Relaxed structures: P63/mmc V2AlC(0001) on Fd-3m LaRu2(111)

13 cells of V2AlC(0001) on 4 of LaRu2(111), with [52-70] along [10-1]; the film is strained by +4.3% and +4.3% in the plane and −2.7% along its normal. The learned potential PET-MAD placed the film on the substrate, for up to three pairs of terminations. DFT then relaxed up to 6 Å on each side of the interface, with the rest of the substrate held and the rest of the film rigid, and the same atoms of each slab alone.

The interface (26 Al, 26 C, 24 La, 48 Ru and 52 V atoms), relaxed in r2SCAN+rVV10:
176
Lattice="10.8293 0 0 -5.4147 9.3785 0 0 0 38.4" pbc="T T F"
La 2.712 1.558 6.882
La 8.126 1.558 6.882
Ru 0.021 3.115 6.909
Ru 5.436 3.115 6.909
La 0.004 6.247 6.882
La 5.419 6.247 6.882
Ru -2.686 7.804 6.909
Ru 2.729 7.804 6.909
Ru -0.003 1.444 8.656
Ru 5.412 1.444 8.656
Ru -1.438 3.952 8.662
Ru 1.453 3.965 8.663
Ru 3.977 3.952 8.662
Ru 6.868 3.965 8.663
Ru -2.711 6.133 8.656
Ru 2.704 6.133 8.656
Ru -4.145 8.641 8.662
Ru 1.27 8.641 8.662
Ru -1.254 8.654 8.663
Ru 4.161 8.654 8.663
La 2.705 1.56 10.339
La 8.12 1.56 10.339
La -0.002 6.25 10.339
La 5.413 6.25 10.339
Ru 2.708 4.682 11.034
Ru 8.122 4.682 11.034
Ru 0 9.372 11.034
Ru 5.415 9.372 11.034
La -0.001 3.12 11.427
La 5.413 3.12 11.427
La -2.708 7.81 11.427
La 2.706 7.81 11.427
Ru 1.354 0.781 13.151
Ru 4.061 0.781 13.151
Ru 6.768 0.781 13.151
Ru 9.476 0.781 13.151
Ru 2.707 3.126 13.151
Ru 8.122 3.126 13.151
Ru -1.354 5.471 13.151
Ru 1.354 5.471 13.151
Ru 4.061 5.471 13.151
Ru 6.768 5.471 13.151
Ru 0 7.815 13.151
Ru 5.415 7.815 13.151
La 0.015 3.132 14.801
La 5.402 3.113 14.804
La -2.719 7.835 14.804
La 2.702 7.823 14.842
Ru 8.085 1.563 15.285
Ru 0.017 6.227 15.292
Ru 5.435 6.29 15.28
Ru 2.709 1.564 15.353
La -0.031 0.063 15.898
La -2.708 4.69 15.878
La 2.769 4.696 15.889
La -0.042 9.325 15.913
La 7.885 1.576 17.64
La 0.12 6.033 17.65
La 5.546 6.455 17.634
La 2.7 1.587 17.768
Ru -1.657 3.495 18.903
Ru 6.563 4.401 18.904
Ru -2.183 6.225 18.897
Ru 2.43 6.378 18.942
Ru -0.14 1.285 18.988
Ru 5.392 2.004 18.974
Ru 1.014 3.68 18.951
Ru 3.869 4.189 18.981
Ru 4.133 8.317 18.958
Ru -3.699 8.43 18.955
Ru -1.051 8.661 18.971
Ru 1.555 8.811 18.958
V 6.006 0.621 20.896
V 9.049 1.317 20.867
V 1.045 2.053 20.902
V 3.962 2.784 20.899
V 6.912 3.474 20.892
V -1.027 4.261 20.889
V 1.896 4.904 20.89
V 4.744 5.595 20.863
V -3.151 6.37 20.89
V -0.223 7.189 20.863
V 5.657 8.58 20.896
V -2.273 9.273 20.896
V 2.715 7.828 21.003
C 1.462 0.384 22.032
C 4.373 1.09 22.034
C 7.321 1.784 21.973
C -0.604 2.551 21.995
C 2.309 3.26 22.029
C 5.219 3.964 21.994
C -2.699 4.704 22.006
C 0.233 5.464 21.967
C 3.139 6.133 22.036
C 6.007 6.863 21.969
C -1.882 7.596 21.99
C 1.031 8.31 22.039
C 3.972 9.044 22.041
V 7.704 0.145 23.083
V -0.207 0.862 23.09
V 2.713 1.577 23.089
V 5.641 2.295 23.075
V 8.558 3.018 23.056
V 0.631 3.761 23.072
V 3.554 4.467 23.087
V 6.457 5.177 23.057
V -1.451 5.921 23.052
V 1.456 6.62 23.082
V 4.393 7.347 23.084
V -3.544 8.062 23.071
V -0.623 8.785 23.09
Al 6.048 0.617 25.191
Al 8.964 1.338 25.191
Al 1.05 2.059 25.191
Al 3.966 2.781 25.191
Al 6.881 3.502 25.191
Al -1.032 4.224 25.191
Al 1.883 4.945 25.191
Al 4.799 5.667 25.191
Al -3.115 6.388 25.191
Al -0.2 7.109 25.191
Al 2.716 7.831 25.191
Al 5.632 8.552 25.191
Al -2.282 9.274 25.191
V 7.712 0.135 27.317
V -0.202 0.856 27.317
V 2.714 1.577 27.317
V 5.63 2.299 27.317
V 8.545 3.02 27.317
V 0.631 3.742 27.317
V 3.547 4.463 27.317
V 6.463 5.185 27.317
V -1.451 5.906 27.317
V 1.465 6.627 27.317
V 4.38 7.349 27.317
V -3.534 8.07 27.317
V -0.618 8.792 27.317
C 1.464 0.377 28.39
C 4.379 1.098 28.39
C 7.295 1.82 28.39
C -0.619 2.541 28.39
C 2.297 3.262 28.39
C 5.212 3.984 28.39
C -2.701 4.705 28.39
C 0.214 5.427 28.39
C 3.13 6.148 28.39
C 6.045 6.87 28.39
C -1.868 7.591 28.39
C 1.047 8.312 28.39
C 3.963 9.034 28.39
V 6.048 0.617 29.461
V 8.964 1.339 29.461
V 1.05 2.06 29.461
V 3.966 2.781 29.461
V 6.881 3.503 29.461
V -1.032 4.224 29.461
V 1.883 4.946 29.461
V 4.799 5.667 29.461
V -3.115 6.388 29.461
V -0.199 7.11 29.461
V 2.716 7.831 29.461
V 5.632 8.553 29.461
V -2.282 9.274 29.461
Al 7.715 0.143 31.626
Al -0.199 0.865 31.626
Al 2.717 1.586 31.626
Al 5.632 2.308 31.626
Al 8.548 3.029 31.626
Al 0.634 3.751 31.626
Al 3.55 4.472 31.626
Al 6.465 5.194 31.626
Al -1.448 5.915 31.626
Al 1.467 6.636 31.626
Al 4.383 7.358 31.626
Al -3.531 8.079 31.626
Al -0.615 8.801 31.626

The strained slab of P63/mmc V2AlC(0001) alone (26 Al, 26 C and 52 V atoms), relaxed in r2SCAN+rVV10:
104
Lattice="10.8293 0 0 -5.4147 9.3785 0 0 0 24" pbc="T T F"
V 6.043 0.615 6.695
V 8.959 1.336 6.695
V 1.045 2.058 6.695
V 3.961 2.779 6.695
V 6.876 3.5 6.695
V -1.038 4.222 6.695
V 1.878 4.943 6.695
V 4.794 5.665 6.695
V -3.12 6.386 6.695
V -0.204 7.107 6.695
V 2.711 7.829 6.695
V 5.627 8.55 6.695
V -2.287 9.272 6.695
C 1.46 0.375 7.665
C 4.376 1.096 7.665
C 7.292 1.818 7.665
C -0.622 2.539 7.665
C 2.293 3.261 7.665
C 5.209 3.982 7.665
C -2.705 4.704 7.665
C 0.211 5.425 7.665
C 3.126 6.146 7.665
C 6.042 6.868 7.665
C -1.872 7.589 7.665
C 1.044 8.311 7.665
C 3.959 9.032 7.665
V 7.706 0.136 8.754
V -0.208 0.857 8.754
V 2.708 1.579 8.754
V 5.623 2.3 8.754
V 8.539 3.022 8.754
V 0.625 3.743 8.754
V 3.541 4.465 8.754
V 6.456 5.186 8.754
V -1.457 5.907 8.754
V 1.458 6.629 8.754
V 4.374 7.35 8.754
V -3.54 8.072 8.754
V -0.624 8.793 8.754
Al 6.043 0.616 10.881
Al 8.959 1.337 10.881
Al 1.045 2.059 10.881
Al 3.961 2.78 10.881
Al 6.876 3.502 10.881
Al -1.037 4.223 10.881
Al 1.878 4.944 10.881
Al 4.794 5.666 10.881
Al -3.12 6.387 10.881
Al -0.205 7.109 10.881
Al 2.711 7.83 10.881
Al 5.627 8.551 10.881
Al -2.287 9.273 10.881
V 7.707 0.134 13.007
V -0.207 0.855 13.007
V 2.709 1.577 13.007
V 5.625 2.298 13.007
V 8.54 3.02 13.007
V 0.626 3.741 13.007
V 3.542 4.462 13.007
V 6.458 5.184 13.007
V -1.456 5.905 13.007
V 1.46 6.627 13.007
V 4.375 7.348 13.007
V -3.539 8.069 13.007
V -0.623 8.791 13.007
C 1.459 0.376 14.08
C 4.374 1.097 14.08
C 7.29 1.819 14.08
C -0.624 2.54 14.08
C 2.292 3.262 14.08
C 5.207 3.983 14.08
C -2.706 4.704 14.08
C 0.209 5.426 14.08
C 3.125 6.147 14.08
C 6.041 6.869 14.08
C -1.873 7.59 14.08
C 1.042 8.312 14.08
C 3.958 9.033 14.08
V 6.043 0.616 15.151
V 8.959 1.338 15.151
V 1.045 2.059 15.151
V 3.961 2.781 15.151
V 6.876 3.502 15.151
V -1.037 4.223 15.151
V 1.878 4.945 15.151
V 4.794 5.666 15.151
V -3.12 6.388 15.151
V -0.204 7.109 15.151
V 2.711 7.83 15.151
V 5.627 8.552 15.151
V -2.287 9.273 15.151
Al 7.71 0.143 17.316
Al -0.204 0.864 17.316
Al 2.712 1.586 17.316
Al 5.627 2.307 17.316
Al 8.543 3.028 17.316
Al 0.629 3.75 17.316
Al 3.545 4.471 17.316
Al 6.46 5.193 17.316
Al -1.453 5.914 17.316
Al 1.462 6.636 17.316
Al 4.378 7.357 17.316
Al -3.536 8.078 17.316
Al -0.62 8.8 17.316

The interface (26 Al, 26 C, 24 La, 48 Ru and 52 V atoms), relaxed in r2SCAN+rVV10:
176
Lattice="10.8293 0 0 -5.4147 9.3785 0 0 0 38.4" pbc="T T F"
La 2.704 4.685 6.605
La 8.118 4.685 6.605
La -0.004 9.374 6.605
La 5.411 9.374 6.605
Ru 2.702 0.001 8.117
Ru 8.117 0.001 8.117
Ru 1.372 2.322 8.113
Ru 4.055 2.333 8.117
Ru 6.786 2.322 8.113
Ru 9.47 2.333 8.117
Ru -0.005 4.69 8.117
Ru 5.409 4.69 8.117
Ru -1.336 7.012 8.113
Ru 1.348 7.022 8.117
Ru 4.079 7.012 8.113
Ru 6.762 7.022 8.117
La 2.695 4.685 9.859
La 8.11 4.685 9.859
La -0.012 9.374 9.859
La 5.403 9.374 9.859
Ru -0.011 3.122 10.3
Ru 5.403 3.122 10.3
Ru -2.719 7.812 10.3
Ru 2.696 7.812 10.3
La 2.7 1.561 10.938
La 8.115 1.561 10.938
La -0.007 6.25 10.938
La 5.408 6.25 10.938
Ru 0 1.563 12.575
Ru 5.415 1.563 12.575
Ru -1.354 3.908 12.575
Ru 1.354 3.908 12.575
Ru 4.061 3.908 12.575
Ru 6.768 3.908 12.575
Ru -2.707 6.252 12.575
Ru 2.707 6.252 12.575
Ru -4.061 8.597 12.575
Ru -1.354 8.597 12.575
Ru 1.354 8.597 12.575
Ru 4.061 8.597 12.575
La 2.701 1.588 14.139
La 8.065 1.555 14.199
La 0.058 6.234 14.212
La 5.452 6.301 14.269
Ru -2.696 4.707 14.735
Ru 0.018 0.134 14.763
Ru 2.811 4.684 14.771
Ru -0.101 9.324 14.757
La 5.419 3.128 15.291
La -0.046 3.207 15.289
La -2.761 7.814 15.301
La 2.706 7.865 15.319
Ru 0.173 7.696 16.82
Ru 1.373 0.729 16.869
Ru 9.213 0.721 16.91
Ru 4.065 0.93 16.884
Ru 2.541 3.125 16.947
Ru 4.093 5.839 16.855
Ru 7.927 3.093 16.957
Ru -1.307 5.54 17.042
Ru 6.996 5.458 17.198
Ru 6.487 0.697 17.345
Ru 1.644 5.369 17.363
Ru 5.316 8.137 17.359
La -0.248 2.745 18.468
La 5.011 3.56 18.495
La -2.222 8.014 18.503
La 2.618 7.894 18.845
Ru 7.543 1.945 19.226
Ru -0.029 5.684 19.212
Ru 5.915 6.576 19.157
Ru 2.64 1.642 19.319
V 6.1 0.725 21.037
V 1.749 5.067 21.032
V 5.58 8.532 21.045
V 8.871 1.42 21.109
V 6.874 3.502 21.108
V -1.039 4.344 21.13
V 4.793 5.749 21.106
V -3.231 6.44 21.108
V -0.235 7.123 21.107
V 3.088 0.051 21.184
V 1.074 2.079 21.183
V 3.835 2.8 21.181
V 2.673 7.893 21.287
C -0.235 0.886 22.14
C 5.598 2.351 22.143
C 3.47 4.532 22.136
C -3.589 8.127 22.136
C -0.638 8.877 22.14
C 7.655 0.231 22.208
C 8.508 3.084 22.19
C 0.596 3.821 22.154
C 6.424 5.238 22.184
C -1.497 5.974 22.186
C 1.401 6.662 22.205
C 4.38 7.403 22.195
C 2.67 1.642 22.323
V -0.653 2.596 23.245
V 5.174 4.041 23.236
V -1.915 7.655 23.237
V 1.404 0.401 23.272
V 4.38 1.158 23.272
V 7.25 1.879 23.28
V 2.24 3.36 23.275
V -2.742 4.765 23.263
V 0.178 5.486 23.281
V 3.101 6.182 23.256
V 6.009 6.934 23.271
V 0.976 8.38 23.262
V 3.942 9.107 23.257
Al 6.004 0.677 25.377
Al 8.92 1.399 25.377
Al 1.006 2.12 25.377
Al 3.922 2.842 25.377
Al 6.837 3.563 25.377
Al -1.076 4.284 25.377
Al 1.839 5.006 25.377
Al 4.755 5.727 25.377
Al -3.159 6.449 25.377
Al -0.243 7.17 25.377
Al 2.672 7.891 25.377
Al 5.588 8.613 25.377
Al -2.326 9.334 25.377
V 1.421 0.438 27.504
V 4.336 1.16 27.504
V 7.252 1.881 27.504
V -0.662 2.602 27.504
V 2.254 3.324 27.504
V 5.169 4.045 27.504
V -2.744 4.767 27.504
V 0.171 5.488 27.504
V 3.087 6.21 27.504
V 6.002 6.931 27.504
V -1.911 7.652 27.504
V 1.004 8.374 27.504
V 3.92 9.095 27.504
C 7.67 0.199 28.576
C -0.244 0.92 28.576
C 2.671 1.642 28.576
C 5.587 2.363 28.576
C 8.502 3.085 28.576
C 0.589 3.806 28.576
C 3.504 4.528 28.576
C 6.42 5.249 28.576
C -1.494 5.97 28.576
C 1.422 6.692 28.576
C 4.337 7.413 28.576
C -3.576 8.135 28.576
C -0.661 8.856 28.576
V 6.005 0.678 29.648
V 8.92 1.399 29.648
V 1.007 2.12 29.648
V 3.922 2.842 29.648
V 6.838 3.563 29.648
V -1.076 4.285 29.648
V 1.84 5.006 29.648
V 4.755 5.728 29.648
V -3.158 6.449 29.648
V -0.243 7.17 29.648
V 2.673 7.892 29.648
V 5.588 8.613 29.648
V -2.325 9.335 29.648
Al 1.43 0.44 31.813
Al 4.345 1.162 31.813
Al 7.261 1.883 31.813
Al -0.653 2.604 31.813
Al 2.263 3.326 31.813
Al 5.178 4.047 31.813
Al -2.735 4.769 31.813
Al 0.18 5.49 31.813
Al 3.096 6.212 31.813
Al 6.011 6.933 31.813
Al -1.902 7.654 31.813
Al 1.013 8.376 31.813
Al 3.929 9.097 31.813

The interface (26 Al, 26 C, 24 La, 48 Ru and 52 V atoms), relaxed in r2SCAN+rVV10:
176
Lattice="10.8293 0 0 -5.4147 9.3785 0 0 0 38.4" pbc="T T F"
La 2.704 4.685 6.694
La 8.118 4.685 6.694
La -0.004 9.374 6.694
La 5.411 9.374 6.694
Ru 2.702 0.001 8.206
Ru 8.117 0.001 8.206
Ru 1.372 2.322 8.202
Ru 4.055 2.333 8.206
Ru 6.786 2.322 8.202
Ru 9.47 2.333 8.206
Ru -0.005 4.69 8.206
Ru 5.409 4.69 8.206
Ru -1.336 7.012 8.202
Ru 1.348 7.022 8.206
Ru 4.079 7.012 8.202
Ru 6.762 7.022 8.206
La 2.695 4.685 9.948
La 8.11 4.685 9.948
La -0.012 9.374 9.948
La 5.403 9.374 9.948
Ru -0.011 3.122 10.389
Ru 5.403 3.122 10.389
Ru -2.719 7.812 10.389
Ru 2.696 7.812 10.389
La 2.7 1.561 11.027
La 8.115 1.561 11.027
La -0.007 6.25 11.027
La 5.408 6.25 11.027
Ru 0 1.563 12.664
Ru 5.415 1.563 12.664
Ru -1.354 3.908 12.664
Ru 1.354 3.908 12.664
Ru 4.061 3.908 12.664
Ru 6.768 3.908 12.664
Ru -2.707 6.252 12.664
Ru 2.707 6.252 12.664
Ru -4.061 8.597 12.664
Ru -1.354 8.597 12.664
Ru 1.354 8.597 12.664
Ru 4.061 8.597 12.664
La 5.476 6.21 14.199
La 8.12 1.532 14.274
La -0.009 6.185 14.311
La 2.764 1.626 14.367
Ru 0.016 9.324 14.803
Ru 8.151 4.636 14.858
Ru 2.767 4.691 14.856
Ru 0.089 0.005 14.952
La 2.699 7.725 15.326
La -2.611 7.856 15.343
La 5.502 3.109 15.418
La 0.011 3.156 15.533
Ru 9.34 0.814 16.943
Ru 4.162 5.409 16.908
Ru 5.481 7.812 16.863
Ru 0.093 7.899 17.013
Ru 1.369 1.036 17.141
Ru 8.358 3.13 17.132
Ru 1.133 5.296 17.134
Ru 6.818 5.66 17.054
Ru 4.288 1.113 17.156
Ru 6.828 0.633 17.255
Ru 2.634 3.32 17.349
Ru -1.472 5.438 17.3
La -2.533 8.274 18.541
La 2.591 7.343 18.59
La 5.89 3.353 18.651
Al 5.256 9.259 18.874
Ru 5.553 6.656 19.246
Ru 8.366 1.023 19.364
Ru 3.237 2.076 19.395
Ru -0.535 6.475 19.39
La 0.031 3.253 19.486
Al 3.083 3.946 21.101
Al -2.067 5.471 21.095
Al 1.702 9.146 21.145
Al 2.009 0.962 21.187
Al 4.98 1.653 21.171
Al 7.931 2.639 21.189
Al 1.062 6.09 21.212
Al -0.971 8.242 21.21
Al 9.947 0.416 21.285
Al 5.923 4.967 21.274
Al 3.984 6.817 21.298
Al -4.178 7.609 21.273
V 5.501 0.124 23.3
V 8.389 0.877 23.327
V 0.492 1.542 23.311
V 3.382 2.269 23.281
V 6.282 3.021 23.277
V -1.603 3.744 23.278
V 1.365 4.454 23.279
V -0.732 6.597 23.294
V 2.188 7.375 23.295
V -2.816 8.757 23.299
V 4.258 5.154 23.368
V 7.176 5.922 23.377
V 5.062 8.063 23.401
C 1.74 2.76 24.348
C -0.319 4.924 24.338
C 3.826 0.601 24.364
C 6.726 1.347 24.372
C -1.18 2.067 24.359
C 4.644 3.467 24.381
C 7.581 4.207 24.354
C 2.571 5.656 24.359
C 5.495 6.375 24.43
C -2.393 7.106 24.392
C 0.506 7.816 24.363
C 3.395 8.562 24.404
C -4.492 9.273 24.385
V 2.166 1.089 25.445
V 5.065 1.808 25.444
V 7.983 2.544 25.442
V 0.078 3.257 25.419
V 2.98 3.953 25.446
V -1.978 5.414 25.446
V 0.913 6.133 25.433
V -1.161 8.302 25.448
V 10.061 0.393 25.462
V 5.913 4.681 25.465
V 3.809 6.854 25.473
V -4.075 7.591 25.477
V 1.732 9.032 25.453
Al 5.492 0.126 27.553
Al 8.408 0.848 27.553
Al 0.494 1.569 27.553
Al 3.41 2.29 27.553
Al 6.325 3.012 27.553
Al -1.588 3.733 27.553
Al 1.327 4.455 27.553
Al 4.243 5.176 27.553
Al 7.158 5.897 27.553
Al -0.755 6.619 27.553
Al 2.16 7.34 27.553
Al 5.076 8.062 27.553
Al -2.838 8.783 27.553
V 10.075 0.368 29.692
V 2.161 1.089 29.692
V 5.077 1.811 29.692
V 7.992 2.532 29.692
V 0.079 3.253 29.692
V 2.994 3.975 29.692
V 5.91 4.696 29.692
V -2.004 5.418 29.692
V 0.911 6.139 29.692
V 3.827 6.861 29.692
V -4.087 7.582 29.692
V -1.171 8.303 29.692
V 1.745 9.025 29.692
C 3.824 0.608 30.767
C 6.74 1.329 30.767
C -1.174 2.051 30.767
C 1.742 2.772 30.767
C 4.657 3.494 30.767
C 7.573 4.215 30.767
C -0.341 4.936 30.767
C 2.575 5.658 30.767
C 5.49 6.379 30.767
C -2.423 7.101 30.767
C 0.492 7.822 30.767
C 3.408 8.543 30.767
C -4.506 9.265 30.767
V 5.49 0.126 31.751
V 8.405 0.847 31.751
V 0.491 1.569 31.751
V 3.407 2.29 31.751
V 6.323 3.011 31.751
V -1.591 3.733 31.751
V 1.325 4.454 31.751
V 4.24 5.176 31.751
V 7.156 5.897 31.751
V -0.758 6.619 31.751
V 2.158 7.34 31.751
V 5.073 8.062 31.751
V -2.841 8.783 31.751

The strained slab of P63/mmc V2AlC(0001) alone (26 Al, 26 C and 52 V atoms), relaxed in r2SCAN+rVV10:
104
Lattice="10.8293 0 0 -5.4147 9.3785 0 0 0 24" pbc="T T F"
Al 10.052 0.361 6.781
Al 2.138 1.082 6.781
Al 5.053 1.804 6.781
Al 7.969 2.525 6.781
Al 0.055 3.247 6.781
Al 2.971 3.968 6.781
Al 5.886 4.689 6.781
Al -2.027 5.411 6.781
Al 0.888 6.132 6.781
Al 3.804 6.854 6.781
Al -4.11 7.575 6.781
Al -1.194 8.297 6.781
Al 1.721 9.018 6.781
V 5.465 0.121 8.871
V 8.381 0.842 8.871
V 0.467 1.564 8.871
V 3.383 2.285 8.871
V 6.298 3.006 8.871
V -1.615 3.728 8.871
V 1.3 4.449 8.871
V 4.216 5.171 8.871
V 7.131 5.892 8.871
V -0.782 6.614 8.871
V 2.133 7.335 8.871
V 5.049 8.056 8.871
V -2.865 8.778 8.871
C 3.801 0.602 9.949
C 6.716 1.324 9.949
C 9.632 2.045 9.949
C 1.718 2.767 9.949
C 4.634 3.488 9.949
C 7.549 4.21 9.949
C -0.364 4.931 9.949
C 2.551 5.652 9.949
C 5.467 6.374 9.949
C -2.447 7.095 9.949
C 0.469 7.817 9.949
C 3.384 8.538 9.949
C -4.529 9.259 9.949
V 10.051 0.364 11.023
V 2.137 1.085 11.023
V 5.053 1.806 11.023
V 7.968 2.528 11.023
V 0.055 3.249 11.023
V 2.97 3.971 11.023
V 5.886 4.692 11.023
V -2.028 5.414 11.023
V 0.888 6.135 11.023
V 3.803 6.856 11.023
V -4.111 7.578 11.023
V -1.195 8.299 11.023
V 1.721 9.021 11.023
Al 5.466 0.122 13.118
Al 8.382 0.843 13.118
Al 0.468 1.565 13.118
Al 3.384 2.286 13.118
Al 6.299 3.008 13.118
Al -1.615 3.729 13.118
Al 1.301 4.45 13.118
Al 4.217 5.172 13.118
Al 7.132 5.893 13.118
Al -0.782 6.615 13.118
Al 2.134 7.336 13.118
Al 5.05 8.057 13.118
Al -2.864 8.779 13.118
V 10.049 0.363 15.256
V 2.135 1.085 15.256
V 5.05 1.806 15.256
V 7.966 2.528 15.256
V 0.052 3.249 15.256
V 2.968 3.97 15.256
V 5.883 4.692 15.256
V -2.03 5.413 15.256
V 0.885 6.135 15.256
V 3.801 6.856 15.256
V -4.113 7.578 15.256
V -1.197 8.299 15.256
V 1.718 9.021 15.256
C 3.798 0.604 16.331
C 6.714 1.325 16.331
C 9.629 2.046 16.331
C 1.715 2.768 16.331
C 4.631 3.489 16.331
C 7.547 4.211 16.331
C -0.367 4.932 16.331
C 2.549 5.653 16.331
C 5.464 6.375 16.331
C -2.45 7.096 16.331
C 0.466 7.818 16.331
C 3.381 8.539 16.331
C -4.532 9.261 16.331
V 5.463 0.122 17.315
V 8.379 0.843 17.315
V 0.465 1.564 17.315
V 3.381 2.286 17.315
V 6.296 3.007 17.315
V -1.617 3.729 17.315
V 1.298 4.45 17.315
V 4.214 5.172 17.315
V 7.129 5.893 17.315
V -0.784 6.614 17.315
V 2.131 7.336 17.315
V 5.047 8.057 17.315
V -2.867 8.779 17.315
